Relaxed structures: Fm-3m Ni(100) on P42/nmc HfO2(001)

2 cells of Ni(100) on 1 of HfO2(001), with [010] along [100]; the film is strained by +2.8% and +2.8% in the plane and −3.0% along its normal. The learned potential PET-MAD placed the film on the substrate, for up to three pairs of terminations. DFT then relaxed up to 6 Å on each side of the interface, with the rest of the substrate held and the rest of the film rigid, and the same atoms of each slab alone.

The interface (7 Hf, 14 Ni and 14 O atoms), relaxed in r2SCAN+rVV10:
35
Lattice="3.5642 0 0 0 3.5642 0 0 0 43.2" pbc="T T F"
O 1.755 0.008 7.05
Hf 1.76 1.789 7.994
O 3.543 1.791 8.928
O 1.761 0.007 9.659
Hf 3.541 0.001 10.632
O 3.56 1.783 11.631
O 1.784 0 12.229
Hf 1.782 1.782 13.242
O 0 1.782 14.281
O 1.782 0 14.78
Hf 0 0 15.819
O 0 1.782 16.857
O 1.782 0 17.356
Hf 1.782 1.782 18.395
O 0.001 1.802 19.417
O 1.79 0.023 19.976
Hf 0 0.024 20.99
O 0.088 1.806 21.986
O 1.885 0.031 22.623
Hf 1.868 1.813 23.578
O 0.085 1.91 24.551
Ni 0.996 1.002 26.07
Ni 2.731 2.845 26.06
Ni 2.737 1.024 27.746
Ni 0.988 2.825 27.747
Ni 0.968 1.033 29.423
Ni 2.757 2.817 29.422
Ni 2.754 1.034 31.095
Ni 0.972 2.817 31.095
Ni 0.972 1.034 32.777
Ni 2.754 2.817 32.777
Ni 2.754 1.034 34.46
Ni 0.972 2.817 34.46
Ni 0.972 1.034 36.142
Ni 2.754 2.817 36.142

The slab of P42/nmc HfO2(001) alone (7 Hf and 14 O atoms), relaxed in r2SCAN+rVV10:
21
Lattice="3.5642 0 0 0 3.5642 0 0 0 30.72" pbc="T T F"
O 1.755 0.008 6.584
Hf 1.76 1.789 7.529
O 3.543 1.791 8.462
O 1.761 0.007 9.193
Hf 3.541 0.001 10.166
O 3.56 1.783 11.165
O 1.784 0 11.763
Hf 1.782 1.782 12.776
O 0 1.782 13.815
O 1.782 0 14.314
Hf 0 0 15.353
O 0 1.782 16.391
O 1.782 0 16.89
Hf 1.782 1.782 17.929
O 0 1.802 18.941
O 1.791 0.016 19.536
Hf 3.559 3.553 20.533
O 0.129 1.774 21.5
O 1.991 3.553 22.256
Hf 2.066 1.771 23.183
O 0.265 1.77 24.118

The strained slab of Fm-3m Ni(100) alone (14 Ni atoms), relaxed in r2SCAN+rVV10:
14
Lattice="3.5642 0 0 0 3.5642 0 0 0 24" pbc="T T F"
Ni 0.981 1.049 7.014
Ni 2.763 2.831 7.014
Ni 2.763 1.049 8.62
Ni 0.981 2.831 8.62
Ni 0.981 1.049 10.319
Ni 2.763 2.831 10.319
Ni 2.763 1.049 12
Ni 0.981 2.831 12
Ni 0.981 1.049 13.682
Ni 2.763 2.831 13.682
Ni 2.763 1.049 15.364
Ni 0.981 2.831 15.364
Ni 0.981 1.049 17.046
Ni 2.763 2.831 17.046
